Relaxed structures: CaThI6

One point defect at a time was put into CaThI6: Ca-on-Th antisite; Ca interstitial. The perfect cell has 32 atoms. Its lattice was held, and the atoms relaxed.

CaThI6 (R-3), relaxed in r2SCAN:
{"group": "R-3", "cell": {"a": 7.681, "c": 21.252}, "sites": [["Ca", "3a", 0, 0, 0], ["I", "18f", 0.0027, 0.6631, 0.0838], ["Th", "3b", 0, 0, 0.5]]}

CaThI6 (R-3), relaxed in PBEsol:
{"group": "R-3", "cell": {"a": 7.53, "c": 20.846}, "sites": [["Ca", "3a", 0, 0, 0], ["I", "18f", 0.0037, 0.6603, 0.9166], ["Th", "3b", 0, 0, 0.5]]}

A neutral Ca-on-Th antisite in CaThI6 (R-3), 32-atom cell, spin-polarized, relaxed in r2SCAN:
{"group": "R-3", "cell": {"a": 15.362, "c": 21.252}, "sites": [["Ca", "3a", 0, 0, 0], ["Ca", "3b", 0, 0, 0.5], ["Ca", "9e", 0, 0.5, 0], ["I", "18f", 0.0002, 0.6638, 0.7543], ["I", "18f", 0.0008, 0.8338, 0.5848], ["I", "18f", 0.0019, 0.8318, 0.9166], ["I", "18f", 0.0076, 0.1681, 0.7478], ["Th", "9d", 0, 0.5, 0.5]]}

A neutral Ca-on-Th antisite in CaThI6 (R-3), 32-atom cell, spin-polarized, relaxed in PBEsol:
{"group": "R-3", "cell": {"a": 15.06, "c": 20.846}, "sites": [["Ca", "3a", 0, 0, 0], ["Ca", "3b", 0, 0, 0.5], ["Ca", "9e", 0, 0.5, 0], ["I", "18f", 0.0006, 0.3402, 0.2454], ["I", "18f", 0.0016, 0.1712, 0.0834], ["I", "18f", 0.0036, 0.8333, 0.5847], ["I", "18f", 0.0098, 0.166, 0.7459], ["Th", "9d", 0, 0.5, 0.5]]}

A neutral Ca interstitial in CaThI6 (R-3), 32-atom cell, spin-polarized, relaxed in r2SCAN:
{"group": "R3", "cell": {"a": 15.362, "c": 21.252}, "sites": [["Ca", "3a", 0, 0, 0.1578], ["Ca", "3a", 0, 0, 0.8415], ["Ca", "9b", 0, 0.5002, 0.9999], ["I", "9b", 0.0007, 0.3315, 0.9176], ["I", "9b", 0.0015, 0.8354, 0.582], ["I", "9b", 0.002, 0.1626, 0.7478], ["I", "9b", 0.0024, 0.6674, 0.7492], ["I", "9b", 0.0028, 0.8324, 0.9193], ["I", "9b", 0.1639, 0.1605, 0.2515], ["I", "9b", 0.1648, 0.4952, 0.7486], ["I", "9b", 0.1659, 0.0014, 0.4176], ["Th", "3a", 0, 0, 0.5], ["Th", "9b", 0.0018, 0.5009, 0.4999]]}

A neutral Ca interstitial in CaThI6 (R-3), 32-atom cell, spin-polarized, relaxed in PBEsol:
{"group": "R3", "cell": {"a": 15.06, "c": 20.846}, "sites": [["Ca", "3a", 0, 0, 0.1569], ["Ca", "3a", 0, 0, 0.8431], ["Ca", "9b", 0.0001, 0.5, 0], ["I", "9b", 0.001, 0.829, 0.9204], ["I", "9b", 0.0022, 0.664, 0.7496], ["I", "9b", 0.0044, 0.8352, 0.5827], ["I", "9b", 0.0048, 0.1622, 0.7464], ["I", "9b", 0.0048, 0.3355, 0.5838], ["I", "9b", 0.1622, 0.1573, 0.2536], ["I", "9b", 0.1624, 0.4946, 0.7462], ["I", "9b", 0.1686, 0.4974, 0.084], ["Th", "3a", 0, 0, 0.5], ["Th", "9b", 0, 0.5, 0.5]]}
